Relaxed structures from a DFT study of the gas-phase reaction Hf(CH3O)3Cp + cyclo[NHSiH2NHSiH2] → Hf(cyclo[NSiH2NHSiH2])(CH3O)3 + CpH; second reactant: a molecular model of a silazane ring of two Si, surface modeled: silicon nitride

They can include metastable forms and fragments. Learned potentials proposed many of the starting structures.

A free molecule (3 C, 14 H, 1 Hf, 2 N, 3 O and 2 Si atoms, singlet), relaxed in ωB97X-D3(BJ):
25
pbc="F F F"
Hf 0.032 0.236 0.648
C 3.303 -0.319 0.822
H 3.521 -1.106 1.565
H 3.732 -0.63 -0.146
H 3.81 0.609 1.141
O 1.927 -0.117 0.704
C -0.679 3.476 0.873
H 0.233 4.058 1.094
H -1.415 3.674 1.672
H -1.098 3.842 -0.08
O -0.389 2.114 0.793
C -1.649 -1.547 2.894
H -2.307 -0.917 3.518
H -2.276 -2.296 2.379
H -0.951 -2.083 3.562
O -0.951 -0.769 1.97
N -0.459 -0.425 -1.225
Si -1.727 -0.56 -2.396
H -2.336 0.735 -2.81
H -2.851 -1.455 -2.002
N -0.594 -1.241 -3.516
H -0.651 -1.574 -4.46
Si 0.68 -1.106 -2.349
H 1.294 -2.394 -1.921
H 1.803 -0.204 -2.731
